Relaxed crystal structures

K3MoO5 (I4/m), relaxed in r2SCAN+rVV10:
{"group": "I4/m", "cell": {"a": 7.722, "c": 11.404}, "sites": [["K", "4e", 0, 0, 0.2742], ["K", "8h", 0.2645, 0.1928, 0], ["Mo", "4d", 0, 0.5, 0.25], ["O", "16i", -0.0546, 0.3241, 0.3427], ["O", "4e", 0, 0, 0.0651]]}

K4Mo2O7(O2) (Cm), relaxed in r2SCAN+rVV10:
{"group": "Cm", "cell": {"a": 12.186, "b": 6.113, "c": 7.287, "beta": 113.07}, "sites": [["Mo", "2a", 0.1762, 0, 0.2277], ["Mo", "2a", 0.8394, 0, 0.7709], ["K", "2a", 0.5075, 0, 0.2373], ["K", "2a", 0.505, 0, 0.7684], ["K", "2a", 0.8399, 0, 0.2429], ["K", "2a", 0.1725, 0, 0.7457], ["O", "4b", 0.3337, 0.1217, 0.41], ["O", "2a", 0.0772, 0, 0.3471], ["O", "4b", 0.1451, 0.2292, 0.0682], ["O", "2a", 0.687, 0, 0.6014], ["O", "2a", 0.9395, 0, 0.6503], ["O", "4b", 0.8648, 0.2359, 0.9239]]}

Li3MoO5 (R-3m), relaxed in r2SCAN+rVV10:
{"group": "R-3m", "cell": {"a": 6.519, "c": 17.028}, "sites": [["Li", "18h", 0.1622, 0.8378, 0.0757], ["Mo", "6c", 0, 0, 0.2495], ["O", "6c", 0, 0, 0.1464], ["O", "6c", 0, 0, 0.4547], ["O", "18h", 0.1468, 0.8532, 0.7153]]}

Li4ZrO3(O2) (C2/m), relaxed in r2SCAN+rVV10:
{"group": "C2/m", "cell": {"a": 5.391, "b": 9.303, "c": 22.167, "beta": 89.84}, "sites": [["Li", "2a", 0, 0, 0], ["Zr", "4g", 0, 0.332, 0], ["O", "4i", 0.3524, 0, 0.0531], ["O", "8j", 0.3252, 0.3261, 0.0513], ["Li", "4i", 0.6709, 0, 0.1091], ["Li", "8j", 0.6703, 0.3483, 0.1101], ["O", "4i", 0.9846, 0, 0.1665], ["O", "8j", 0.0097, 0.3256, 0.1681], ["Li", "4i", 0.3376, 0, 0.2201], ["Zr", "8j", 0.3338, 0.3327, 0.2194], ["O", "4i", 0.6863, 0, 0.2716], ["O", "8j", 0.6588, 0.3252, 0.2714], ["Li", "4i", 0.0108, 0, 0.3299], ["Li", "8j", -0.0021, 0.337, 0.3306], ["O", "4i", 0.3352, 0, 0.3795], ["O", "8j", 0.3349, 0.3333, 0.3805], ["Li", "4i", 0.6695, 0, 0.4144], ["Li", "8j", 0.6666, 0.3326, 0.4146], ["O", "4i", 0.3343, 0, 0.4486], ["O", "8j", 0.334, 0.3333, 0.4497], ["Li", "2c", 0, 0, 0.5], ["Li", "4h", 0, 0.3331, 0.5]]}

K2MoO3(O2) (P1), no spin, relaxed in r2SCAN+rVV10:
{"group": "P1", "cell": {"a": 6.923, "b": 7.056, "c": 7.188, "alpha": 111.67, "beta": 109.18, "gamma": 52.16}, "sites": [["Mo", "1a", 0.1762, 0.1762, 0.2277], ["Mo", "1a", 0.8688, 0.8302, 0.758], ["K", "1a", 0.51, 0.5199, 0.1944], ["K", "1a", 0.5722, 0.4734, 0.7294], ["K", "1a", 0.8445, 0.8394, 0.2402], ["K", "1a", 0.2352, 0.1345, 0.7437], ["O", "1a", 0.2566, 0.3565, 0.4877], ["O", "1a", -0.0509, 0.2197, 0.3833], ["O", "1a", 0.3927, 0.2954, 0.3296], ["O", "1a", 0.1595, 0.9636, 0.3265], ["O", "1a", 0.9375, 0.3666, 0.0678], ["O", "1a", 0.3869, 0.9117, 0.065], ["O", "1a", 0.6851, 0.7269, 0.5804], ["O", "1a", 0.9699, 0.9319, 0.642], ["O", "1a", 0.6722, 0.0873, 0.9329], ["O", "1a", 0.1152, 0.6029, 0.8941]]}

K4Mo2O5(O2)3 (P1), no spin, relaxed in r2SCAN+rVV10:
{"group": "P1", "cell": {"a": 6.771, "b": 7.164, "c": 7.589, "alpha": 116.07, "beta": 116.2, "gamma": 55.91}, "sites": [["Mo", "1a", 0.1762, 0.1762, 0.2277], ["Mo", "1a", 0.9834, 0.8041, 0.8068], ["K", "1a", 0.5278, 0.5597, 0.2772], ["K", "1a", 0.589, 0.5025, 0.7799], ["K", "1a", 0.8173, 0.9108, 0.2717], ["K", "1a", 0.3013, 0.1217, 0.7697], ["O", "1a", 0.4538, 0.1748, 0.4726], ["O", "1a", 0.0045, 0.2196, 0.4116], ["O", "1a", 0.3946, 0.3285, 0.3613], ["O", "1a", 0.1914, 0.977, 0.362], ["O", "1a", 0.8967, 0.4824, 0.1887], ["O", "1a", 1.0336, 0.3803, 1.0389], ["O", "1a", 0.3634, 0.9317, 0.0667], ["O", "1a", 0.7265, 0.7457, 0.6812], ["O", "1a", 1.0647, 0.8417, 0.6393], ["O", "1a", 0.8875, 0.0727, 1.008], ["O", "1a", 0.2322, 0.5616, 0.8988]]}

K2MoO3(O2) (P1), no spin, relaxed in r2SCAN+rVV10:
{"group": "P1", "cell": {"a": 6.819, "b": 7.084, "c": 7.27, "alpha": 112.02, "beta": 109.38, "gamma": 52.57}, "sites": [["Mo", "1a", 0.1762, 0.1762, 0.2277], ["Mo", "1a", 0.8758, 0.8204, 0.7677], ["K", "1a", 0.5109, 0.5251, 0.2073], ["K", "1a", 0.5371, 0.4967, 0.7433], ["K", "1a", 0.8289, 0.8592, 0.2502], ["K", "1a", 0.2269, 0.1401, 0.7439], ["O", "1a", 0.4123, 0.1935, 0.4726], ["O", "1a", -0.0471, 0.224, 0.3854], ["O", "1a", 0.348, 0.344, 0.3377], ["O", "1a", 0.1599, 0.9659, 0.3325], ["O", "1a", 0.9281, 0.3896, 0.0865], ["O", "1a", 0.3632, 0.9237, 0.0518], ["O", "1a", 0.6879, 0.7123, 0.6025], ["O", "1a", 0.0063, 0.8793, 0.639], ["O", "1a", 0.6828, 0.0908, -0.0642], ["O", "1a", 0.1215, 0.5995, 0.9059]]}

Cs2MoO3(O2) (P1), relaxed in r2SCAN:
{"group": "P1", "cell": {"a": 7.501, "b": 7.691, "c": 8.061, "alpha": 111.18, "beta": 109.2, "gamma": 52.57}, "sites": [["Mo", "1a", 0.1762, 0.1762, 0.2277], ["Mo", "1a", 0.8588, 0.8446, 0.7699], ["Cs", "1a", 0.5104, 0.5262, 0.2091], ["Cs", "1a", 0.5083, 0.5133, 0.7351], ["Cs", "1a", 0.8317, 0.8601, 0.2501], ["Cs", "1a", 0.1956, 0.1777, 0.747], ["O", "1a", 0.3791, 0.2068, 0.4503], ["O", "1a", 0.967, 0.2096, 0.3544], ["O", "1a", 0.3232, 0.3399, 0.3242], ["O", "1a", 0.1752, 0.9808, 0.3389], ["O", "1a", 0.9481, 0.3728, 0.099], ["O", "1a", 0.3436, 0.9485, 0.0696], ["O", "1a", 0.7091, 0.7223, 0.6248], ["O", "1a", 0.9703, 0.901, 0.6477], ["O", "1a", 0.6684, 0.0967, 0.9079], ["O", "1a", 0.0885, 0.6536, 0.905]]}

Li24Zr6O19(O2)5 (Cm), relaxed in r2SCAN+rVV10:
{"group": "Cm", "cell": {"a": 5.388, "b": 9.307, "c": 22.046, "beta": 89.88}, "sites": [["Li", "2a", 0, 0, 0], ["Zr", "4b", 0.0002, 0.3322, -0.0021], ["O", "2a", 0.3507, 0, 0.0506], ["O", "4b", 0.3263, 0.3267, 0.0487], ["Li", "2a", 0.6655, 0, 0.1095], ["Li", "4b", 0.6667, 0.3472, 0.1097], ["O", "2a", 0.9824, 0, 0.1648], ["O", "4b", 0.011, 0.3243, 0.1661], ["Li", "2a", 0.3372, 0, 0.2181], ["Zr", "4b", 0.334, 0.3327, 0.219], ["O", "2a", 0.6799, 0, 0.2698], ["O", "4b", 0.6621, 0.3281, 0.2697], ["Li", "2a", 0.0422, 0, 0.33], ["Li", "4b", 0.9805, 0.3542, 0.3302], ["O", "2a", 0.3346, 0, 0.388], ["O", "4b", 0.3346, 0.3334, 0.3776], ["Li", "2a", 0.6675, 0, 0.4073], ["Li", "4b", 0.6674, 0.3333, 0.4073], ["O", "4b", 0.334, 0.3334, 0.4468], ["Li", "2a", -0.0215, 0, 0.4966], ["Li", "4b", 0.0126, 0.3214, 0.4965], ["O", "2a", 0.6664, 0, 0.5463], ["O", "4b", 0.6701, 0.3347, 0.5448], ["Li", "2a", 0.334, 0, 0.5807], ["Li", "4b", 0.336, 0.3325, 0.5826], ["O", "2a", 0.6672, 0, 0.6159], ["O", "4b", 0.669, 0.3341, 0.6145], ["Li", "2a", 0.9942, 0, 0.6669], ["Li", "4b", 0.0045, 0.339, 0.6669], ["O", "2a", 0.3151, 0, 0.7239], ["O", "4b", 0.3443, 0.3245, 0.724], ["Li", "2a", 0.6664, 0, 0.7781], ["Zr", "4b", 0.6688, 0.3326, 0.7772], ["O", "2a", 0.0168, 0, 0.8297], ["O", "4b", 0.9938, 0.3263, 0.8279], ["Li", "2a", 0.3278, 0, 0.8892], ["Li", "4b", 0.3325, 0.348, 0.8887], ["O", "2a", 0.6467, 0, 0.9439], ["O", "4b", 0.6757, 0.3252, 0.9453]]}

Li24Zr6O19(O2)5 (P1), relaxed in r2SCAN+rVV10:
{"group": "P1", "cell": {"a": 5.392, "b": 5.386, "c": 22.181, "alpha": 87.71, "beta": 94.69, "gamma": 120.08}, "sites": [["Li", "1a", 0, 0, 0.002], ["Zr", "1a", 0.3298, 0.6667, -0.0071], ["Zr", "1a", 0.6651, 0.3338, -0.0016], ["O", "1a", 0.3628, -0.0047, 0.0472], ["O", "1a", 0.0197, 0.3532, 0.0471], ["O", "1a", 0.6621, 0.6531, 0.0471], ["Li", "1a", 0.6718, 0.9602, 0.1093], ["Li", "1a", 0.0772, 0.6766, 0.1094], ["Li", "1a", 0.3602, 0.3653, 0.1095], ["O", "1a", 0.0527, 0.002, 0.1564], ["O", "1a", 0.7188, 0.3355, 0.1556], ["O", "1a", 0.389, 0.6683, 0.1661], ["Li", "1a", 0.3989, -0.0003, 0.1863], ["Li", "1a", 0.064, 0.3405, 0.1864], ["Li", "1a", 0.7243, 0.6663, 0.1863], ["O", "1a", 0.0762, 0.0031, 0.2253], ["O", "1a", 0.7424, 0.3362, 0.2246], ["Li", "1a", 0.8054, 0.0466, 0.2752], ["Li", "1a", 0.0492, 0.6729, 0.2747], ["Li", "1a", 0.4246, 0.2918, 0.2744], ["O", "1a", 0.4707, 0.0086, 0.3307], ["O", "1a", 0.1076, 0.3578, 0.3308], ["O", "1a", 0.7597, 0.6498, 0.331], ["Li", "1a", 0.1321, 0.0039, 0.3882], ["Zr", "1a", 0.4603, 0.6704, 0.3809], ["Zr", "1a", 0.7967, 0.3399, 0.387], ["O", "1a", 0.7967, 0.0022, 0.4364], ["O", "1a", 0.1509, 0.6609, 0.4344], ["O", "1a", 0.4896, 0.3527, 0.4343], ["Li", "1a", 0.4944, -0.011, 0.4956], ["Li", "1a", 0.1612, 0.3109, 0.4951], ["Li", "1a", 0.8356, 0.7052, 0.4968], ["O", "1a", 0.2009, 0.001, 0.5503], ["O", "1a", 0.8482, 0.3526, 0.5516], ["O", "1a", 0.4981, 0.6502, 0.5514], ["Li", "1a", 0.8658, 0.0019, 0.6075], ["Zr", "1a", 0.1989, 0.6656, 0.604], ["Zr", "1a", 0.5345, 0.3346, 0.6042], ["O", "1a", 0.5337, 0.001, 0.6554], ["O", "1a", 0.8842, 0.6532, 0.6553], ["O", "1a", 0.2319, 0.3494, 0.6552], ["Li", "1a", 0.2293, -0.0019, 0.7172], ["Li", "1a", 0.5745, 0.672, 0.7174], ["Li", "1a", 0.9022, 0.327, 0.7173], ["O", "1a", 0.9183, -0.0008, 0.7652], ["O", "1a", 0.2514, 0.6656, 0.7645], ["O", "1a", 0.5849, 0.3326, 0.7645], ["Li", "1a", 0.5932, -0.0021, 0.8015], ["Li", "1a", 0.2668, 0.3366, 0.8014], ["Li", "1a", 0.9324, 0.6638, 0.8014], ["O", "1a", 0.9416, -0.0003, 0.8344], ["O", "1a", 0.2748, 0.6661, 0.834], ["O", "1a", 0.6083, 0.3331, 0.8338], ["Li", "1a", 0.2856, 0.0093, 0.8867], ["Li", "1a", 0.6428, 0.6733, 0.8865], ["Li", "1a", 0.9495, 0.3177, 0.8864], ["O", "1a", 0.6281, 0.004, 0.9426], ["O", "1a", 0.9757, 0.6455, 0.9427], ["O", "1a", 0.3343, 0.3507, 0.9427]]}

Na2MoO3(O2) (P1), no spin, relaxed in r2SCAN+rVV10:
{"group": "P1", "cell": {"a": 6.558, "b": 6.521, "c": 6.496, "alpha": 60.73, "beta": 60.89, "gamma": 61.04}, "sites": [["Mo", "1a", 0, 0, 0], ["Mo", "1a", 0.2641, 0.2558, 0.249], ["Na", "1a", 0.6504, 0.6279, 0.5795], ["Na", "1a", 0.1497, 0.6653, 0.5936], ["Na", "1a", 0.6102, 0.128, 0.6508], ["Na", "1a", 0.6645, 0.5935, 0.1324], ["O", "1a", 0.3685, 0.3723, 0.3644], ["O", "1a", 0.935, 0.3431, 0.3753], ["O", "1a", 0.3902, 0.9261, 0.3387], ["O", "1a", 0.3575, 0.3824, 0.9183], ["O", "1a", 0.8891, 0.8759, 0.8994], ["O", "1a", 0.8953, 0.8813, 0.3281], ["O", "1a", -0.0005, 0.34, 0.8907], ["O", "1a", 0.7668, 0.3294, 0.9128], ["O", "1a", 0.3456, 0.8966, -0.0106], ["O", "1a", 0.331, 0.8994, 0.7667]]}

Li12Mo6O23(O2) (P1), no spin, relaxed in r2SCAN+rVV10:
{"group": "P1", "cell": {"a": 8.867, "b": 8.702, "c": 8.872, "alpha": 107.43, "beta": 109.14, "gamma": 106.87}, "sites": [["Li", "1a", 0.3941, 0.567, 0.7979], ["Li", "1a", 0.5761, 0.7984, 0.3879], ["Li", "1a", 0.8019, 0.406, 0.5547], ["Li", "1a", 0.6197, 0.441, 0.1869], ["Li", "1a", 0.4429, 0.2068, 0.5963], ["Li", "1a", 0.2126, 0.6079, 0.4268], ["Li", "1a", 0.9123, 0.145, 0.7207], ["Li", "1a", 0.1307, 0.7348, 0.8795], ["Li", "1a", 0.7275, 0.8891, 0.1341], ["Li", "1a", 0.1172, 0.8775, 0.2642], ["Li", "1a", 0.882, 0.2778, 0.1004], ["Li", "1a", 0.291, 0.1167, 0.8527], ["Mo", "1a", 0.5462, 0.9377, 0.7676], ["Mo", "1a", 0.9562, 0.7811, 0.516], ["Mo", "1a", 0.7755, 0.5402, 0.9319], ["Mo", "1a", 0.4687, 0.0641, 0.2199], ["Mo", "1a", 0.0629, 0.235, 0.4621], ["Mo", "1a", 0.2409, 0.4716, 0.0515], ["O", "1a", 0.4383, 0.0761, 0.7375], ["O", "1a", 0.0895, 0.7546, 0.4094], ["O", "1a", 0.7596, 0.4216, 0.0603], ["O", "1a", 0.5796, 0.9278, 0.2426], ["O", "1a", 0.9334, 0.2642, 0.5729], ["O", "1a", 0.2529, 0.5893, 0.9221], ["O", "1a", 0.6603, 0.0016, 0.6231], ["O", "1a", 0.6879, 0.8519, 0.6605], ["O", "1a", 0.9632, 0.6516, 0.636], ["O", "1a", 0.6437, 0.657, 0.9474], ["O", "1a", 0.3515, 0.0547, 0.3471], ["O", "1a", 0.0518, 0.3632, 0.341], ["O", "1a", 0.3719, 0.3554, 0.0303], ["O", "1a", 0.3746, 0.7255, 0.6858], ["O", "1a", 0.7359, 0.6958, 0.3513], ["O", "1a", 0.6893, 0.3891, 0.7074], ["O", "1a", 0.6247, 0.2875, 0.3053], ["O", "1a", 0.2867, 0.3201, 0.6186], ["O", "1a", 0.3297, 0.6218, 0.2774], ["O", "1a", 0.6897, 0.032, 0.9951], ["O", "1a", 0.0451, 1.0095, 0.6673], ["O", "1a", 0.9979, 0.6956, 0.017], ["O", "1a", 0.3153, 0.9808, -0.0052], ["O", "1a", 0.9761, 0.0085, 0.3085], ["O", "1a", 0.0192, 0.3146, 0.9678]]}

Li7Zr2O9 (Cm), relaxed in r2SCAN+rVV10:
{"group": "Cm", "cell": {"a": 5.378, "b": 9.284, "c": 13.792, "beta": 82.44}, "sites": [["Li", "2a", 0, 0, 0], ["Zr", "4b", 0.0049, 0.3325, -0.0023], ["O", "2a", 0.3257, 0, 0.0836], ["O", "4b", 0.3023, 0.3263, 0.0807], ["Li", "2a", 0.6107, 0, 0.1761], ["Li", "4b", 0.6134, 0.3482, 0.1771], ["O", "2a", 0.8973, 0, 0.2676], ["O", "4b", 0.9225, 0.3254, 0.27], ["Li", "2a", 0.2208, 0, 0.3574], ["Zr", "4b", 0.2187, 0.3327, 0.3538], ["O", "2a", 0.5414, 0, 0.4382], ["O", "4b", 0.5168, 0.3261, 0.4378], ["Li", "2a", 0.8357, 0, 0.534], ["Li", "4b", 0.8255, 0.3371, 0.535], ["O", "2a", 0.1345, 0, 0.6163], ["O", "4b", 0.1351, 0.3333, 0.6145], ["Li", "2a", 0.4552, 0, 0.6651], ["Li", "4b", 0.4496, 0.3313, 0.6642], ["O", "2a", 0.096, 0, 0.7284], ["O", "4b", 0.0972, 0.3331, 0.7271], ["Li", "2a", 0.3798, 0, 0.8212], ["Li", "4b", 0.4012, 0.3405, 0.8196], ["O", "2a", 0.6811, 0, 0.9126], ["O", "4b", 0.7077, 0.3256, 0.913]]}
